Relaxed structures: P63/mmc MnAs(10-10) on C2/m As2Te3(001)

4 cells of MnAs(10-10) on 3 of As2Te3(001), with [1-210] along [1-10]; the film is strained by +4.7% and −0.7% in the plane and −2.2% along its normal. The learned potential PET-MAD placed the film on the substrate, for up to three pairs of terminations. DFT then relaxed up to 6 Å on each side of the interface, with the rest of the substrate held and the rest of the film rigid, and the same atoms of each slab alone.

The interface (68 As, 32 Mn and 54 Te atoms), relaxed in r2SCAN+rVV10:
154
Lattice="2.0108 7.3267 0 -12.0649 0 0 0 0 56" pbc="T T F"
As -10.04 6.978 7.176
As -6.018 6.978 7.176
As -1.996 6.978 7.176
Te -8.04 2.103 8.023
Te -4.019 2.103 8.023
Te 0.003 2.103 8.023
Te -8.029 5.908 8.613
Te -4.007 5.908 8.613
Te 0.014 5.908 8.613
As -10.057 1.299 9.992
As -6.036 1.299 9.992
As -2.014 1.299 9.992
Te -10.053 3.805 11.089
Te -6.032 3.805 11.089
Te -2.01 3.805 11.089
Te -8.045 0.297 11.745
Te -4.023 0.297 11.745
Te -0.002 0.297 11.745
As -8.043 2.824 12.841
As -4.022 2.824 12.841
As 0 2.824 12.841
Te -8.043 5.442 14.301
Te -4.022 5.442 14.301
Te 0 5.442 14.301
Te -10.054 1.92 14.773
Te -6.032 1.92 14.773
Te -2.011 1.92 14.773
As -10.054 4.353 15.799
As -6.032 4.353 15.799
As -2.011 4.353 15.799
As -8.043 0.545 17.053
As -4.022 0.545 17.053
As 0 0.545 17.053
Te -8.043 2.978 18.079
Te -4.022 2.978 18.079
Te 0 2.978 18.079
Te -8.043 6.782 18.551
Te -4.022 6.782 18.551
Te 0 6.782 18.551
As -10.054 2.074 20.01
As -6.032 2.074 20.01
As -2.011 2.074 20.01
Te -10.054 4.606 21.096
Te -6.032 4.606 21.096
Te -2.011 4.606 21.096
Te -8.043 1.101 21.745
Te -4.022 1.101 21.745
Te 0 1.101 21.745
As -8.043 3.634 22.831
As -4.022 3.634 22.831
As 0 3.634 22.831
Te -8.043 6.252 24.29
Te -4.022 6.252 24.29
Te 0 6.252 24.29
Te -10.054 2.729 24.762
Te -6.032 2.729 24.762
Te -2.011 2.729 24.762
As -10.054 5.162 25.788
As -6.032 5.162 25.788
As -2.011 5.162 25.788
As -8.043 1.354 27.042
As -4.022 1.354 27.042
As 0 1.354 27.042
Te -8.043 3.788 28.069
Te -4.022 3.788 28.069
Te 0 3.788 28.069
Te -10.054 0.265 28.54
Te -6.032 0.265 28.54
Te -2.011 0.265 28.54
As -10.054 2.883 30
As -6.032 2.883 30
As -2.011 2.883 30
Te -10.058 5.388 31.138
Te -2.053 5.408 31.115
Te -6.052 5.346 31.22
Te 0.038 1.75 31.626
Te -4.001 1.845 31.709
Te -8.044 1.933 31.736
As -0.121 4.326 32.779
As -8.003 4.435 32.773
As -4.008 4.14 33.135
Te -7.237 7.101 34.491
Te -5.934 2.872 34.623
Te -1.964 2.925 34.551
Te 1.212 5.834 34.722
As -4.692 6.834 34.796
Te -3.532 0.277 36.01
Te -9.057 2.743 36.011
As -2.229 4.785 36.351
As -8.116 5.504 36.404
As -0.188 1.495 37.223
As -5.647 3.329 37.228
As -4.808 6.934 37.231
As 0.797 5.204 37.296
Mn -4.868 0.979 38.228
Mn -7.62 1.978 38.197
Mn -2.062 0.174 38.269
Mn -10.419 2.84 38.278
Mn -1.045 3.746 38.276
Mn -3.815 4.699 38.281
Mn -6.604 5.563 38.346
Mn -9.392 6.601 38.295
As -9.499 0.583 39.279
As -2.957 2.399 39.266
As -8.499 4.223 39.347
As -1.944 6.077 39.35
As -6.233 1.477 40.348
As 0.307 3.309 40.395
As -5.207 5.133 40.397
As 1.299 7 40.398
Mn -8.119 0.116 41.434
Mn -10.868 1.021 41.437
Mn -1.588 1.947 41.437
Mn -4.334 2.839 41.428
Mn -7.106 3.75 41.447
Mn -9.872 4.698 41.442
Mn -0.568 5.596 41.453
Mn -3.331 6.52 41.452
As -3.46 0.56 42.51
As -8.99 2.391 42.51
As -2.455 4.223 42.51
As -7.985 6.055 42.51
As -0.193 1.476 43.565
As -5.722 3.307 43.565
As 0.813 5.139 43.565
As -4.717 6.97 43.565
Mn -2.078 0.102 44.619
Mn -4.843 1.018 44.619
Mn -7.608 1.933 44.619
Mn -10.372 2.849 44.619
Mn -1.072 3.765 44.619
Mn -3.837 4.681 44.619
Mn -6.602 5.597 44.619
Mn -9.367 6.513 44.619
As -9.493 0.56 45.673
As -2.958 2.391 45.673
As -8.487 4.223 45.673
As -1.952 6.055 45.673
As -6.225 1.476 46.728
As 0.31 3.307 46.728
As -5.22 5.139 46.728
As 1.315 6.97 46.728
Mn -8.11 0.102 47.782
Mn -10.875 1.018 47.782
Mn -1.575 1.933 47.782
Mn -4.34 2.849 47.782
Mn -7.105 3.765 47.782
Mn -9.87 4.681 47.782
Mn -0.57 5.597 47.782
Mn -3.335 6.513 47.782
As -3.46 0.56 48.837
As -8.99 2.391 48.837
As -2.455 4.223 48.837
As -7.985 6.055 48.837

The strained slab of P63/mmc MnAs(10-10) alone (32 As and 32 Mn atoms), relaxed in r2SCAN+rVV10:
64
Lattice="2.0108 7.3267 0 -12.0649 0 0 0 0 25.6" pbc="T T F"
As -0.186 1.438 6.989
As -5.716 3.269 6.989
As 0.819 5.101 6.989
As -4.711 6.933 6.989
Mn -1.999 0.051 8.072
Mn -4.909 0.993 8.072
Mn -7.529 1.883 8.072
Mn -10.439 2.824 8.072
Mn -0.994 3.715 8.072
Mn -3.904 4.656 8.072
Mn -6.523 5.546 8.072
Mn -9.433 6.488 8.072
As -9.486 0.522 8.947
As -2.951 2.354 8.947
As -8.481 4.185 8.947
As -1.946 6.017 8.947
As -6.219 1.438 10.229
As 0.316 3.269 10.229
As -5.214 5.101 10.229
As 1.322 6.933 10.229
Mn -8.121 0.066 11.196
Mn -10.852 0.978 11.195
Mn -1.586 1.897 11.196
Mn -4.317 2.809 11.195
Mn -7.116 3.729 11.196
Mn -9.846 4.641 11.195
Mn -0.58 5.561 11.196
Mn -3.311 6.473 11.195
As -3.454 0.522 12.273
As -8.984 2.353 12.273
As -2.449 4.185 12.273
As -7.978 6.017 12.273
As -0.186 1.438 13.327
As -5.716 3.269 13.327
As 0.819 5.101 13.327
As -4.711 6.933 13.327
Mn -2.072 0.064 14.382
Mn -4.837 0.98 14.382
Mn -7.601 1.896 14.382
Mn -10.366 2.811 14.382
Mn -1.066 3.727 14.382
Mn -3.831 4.643 14.382
Mn -6.596 5.559 14.382
Mn -9.361 6.475 14.382
As -9.486 0.522 15.436
As -2.951 2.353 15.436
As -8.481 4.185 15.436
As -1.946 6.017 15.436
As -6.219 1.438 16.49
As 0.316 3.269 16.49
As -5.213 5.101 16.49
As 1.322 6.933 16.49
Mn -8.104 0.064 17.545
Mn -10.869 0.98 17.545
Mn -1.569 1.896 17.545
Mn -4.334 2.811 17.545
Mn -7.099 3.727 17.545
Mn -9.864 4.643 17.545
Mn -0.564 5.559 17.545
Mn -3.328 6.475 17.545
As -3.454 0.522 18.599
As -8.984 2.353 18.599
As -2.449 4.185 18.599
As -7.978 6.017 18.599
